Relaxed point defects in NaInSi2O6 (C2/c)

Each is one defect in a periodic cell, named by the atoms that it adds and removes. Nearby atoms may have rearranged, and its site needn't be the most stable one. Unless it was free, the lattice is the bulk crystal's, which may come from another functional.

One In vacancy (In11Na12O72Si24, net moment 3 μB), relaxed in r2SCAN:
119
Lattice="1.6022 -9.1371 -5.138 -3.3636 13.7056 -5.1261 8.1702 13.7056 -10.288" pbc="T T T"
In 6.04 17.314 -19.333
O 7.066 13.797 -18.1
O 6.56 17.568 -17.244
O 6.687 11.442 -17.06
Na 5.264 15.534 -16.762
Si 7.24 12.899 -16.696
In 5.228 19.237 -16.73
O 3.872 17.562 -16.222
O 6.293 13.599 -15.531
O 8.26 9.19 -15.336
O 3.245 13.788 -15.264
O 5.741 9.82 -14.663
O 5.841 15.949 -14.576
O 5.746 19.013 -14.646
O 5.973 6.829 -14.502
Si 6.505 5.366 -14.157
Si 7.286 9.841 -14.197
Na 4.429 11.919 -14.156
Si 6.452 14.528 -14.178
In 4.372 17.326 -14.15
In 4.419 8.179 -14.12
Si 1.519 9.957 -14.124
Si 2.324 14.488 -14.087
Na 4.417 21.027 -14.14
O 7.819 11.375 -13.912
O 8.06 5.31 -13.676
O 2.86 15.945 -13.739
O 3.075 9.898 -13.632
O 3.041 18.989 -13.643
O 5.567 4.666 -12.991
O 5.55 13.825 -12.983
O 0.595 9.261 -12.949
O 7.446 9.143 -12.722
O 2.456 13.603 -12.692
O 4.973 8.438 -12.053
O 4.954 17.509 -12.072
O 5.139 11.48 -11.972
O 5.162 2.321 -11.934
O 0.161 6.954 -11.847
Si 5.686 3.784 -11.593
In 3.613 10.125 -11.554
Si 5.692 12.929 -11.6
Na 3.62 15.508 -11.56
Si 6.518 17.425 -11.614
In 3.569 19.209 -11.586
Na 3.6 6.381 -11.512
Si 0.722 8.4 -11.549
Si 6.521 8.39 -11.55
Si 1.525 12.926 -11.509
O 7.087 6.935 -11.255
O 7.091 15.987 -11.247
O 2.07 20.597 -11.193
O 2.076 11.477 -11.13
O 7.253 12.94 -11.139
O 2.241 17.505 -11.059
O 2.271 8.447 -11.04
O 4.749 4.473 -10.424
O -0.208 9.153 -10.377
O 4.769 13.619 -10.417
O 1.749 4.697 -10.155
O 6.641 9.226 -10.137
O 1.669 13.833 -10.133
O -0.785 5.282 -9.548
O 4.159 9.878 -9.485
O 4.331 -2.299 -9.351
O 4.128 0.736 -9.434
O -0.604 2.231 -9.348
O 4.318 6.774 -9.326
O -0.536 11.428 -9.241
Na -2.022 7.238 -9.066
Si -0.122 0.765 -8.955
Si 4.846 5.309 -9.005
Si 0.756 5.372 -9.023
In 2.83 8.171 -8.973
Si 5.709 9.942 -8.979
Na 2.814 11.911 -8.962
In 2.782 -0.96 -8.925
Na 2.612 2.708 -8.894
Si -0.028 9.891 -8.922
Si 0.768 14.528 -8.937
O 6.251 11.401 -8.653
O 1.245 6.846 -8.645
O 1.357 15.956 -8.535
O 1.421 0.691 -8.425
O 1.508 9.844 -8.443
O 3.93 4.58 -7.839
O -1.022 9.282 -7.779
O 0.884 4.49 -7.617
O 5.818 9.066 -7.575
O 0.928 13.61 -7.581
O 3.329 -0.764 -6.851
O 3.342 8.397 -6.898
O -1.549 12.963 -6.889
O -1.416 6.912 -6.814
O 3.45 2.287 -6.704
Na -2.668 11.056 -6.591
Si 4.042 3.744 -6.411
Si -0.06 3.797 -6.45
Na 1.939 6.397 -6.4
Si -0.892 8.349 -6.383
Si 4.897 8.351 -6.406
In 2.036 10.103 -6.361
Si -0.027 12.927 -6.413
In 1.889 0.837 -6.264
Na 1.743 -2.67 -6.245
O 0.449 2.342 -6.088
O 0.511 11.467 -6.039
O 0.595 -0.782 -5.943
O 0.657 8.411 -5.89
O 3.14 4.495 -5.251
O -1.842 9.015 -5.222
O 0.066 4.698 -5.057
O 2.597 1.003 -4.291
Na 1.195 2.828 -3.851
Si -0.868 5.356 -3.863
O -0.343 6.801 -3.468
O -0.191 1.007 -3.414
O -0.734 4.437 -2.487
In 0.492 0.857 -1.442
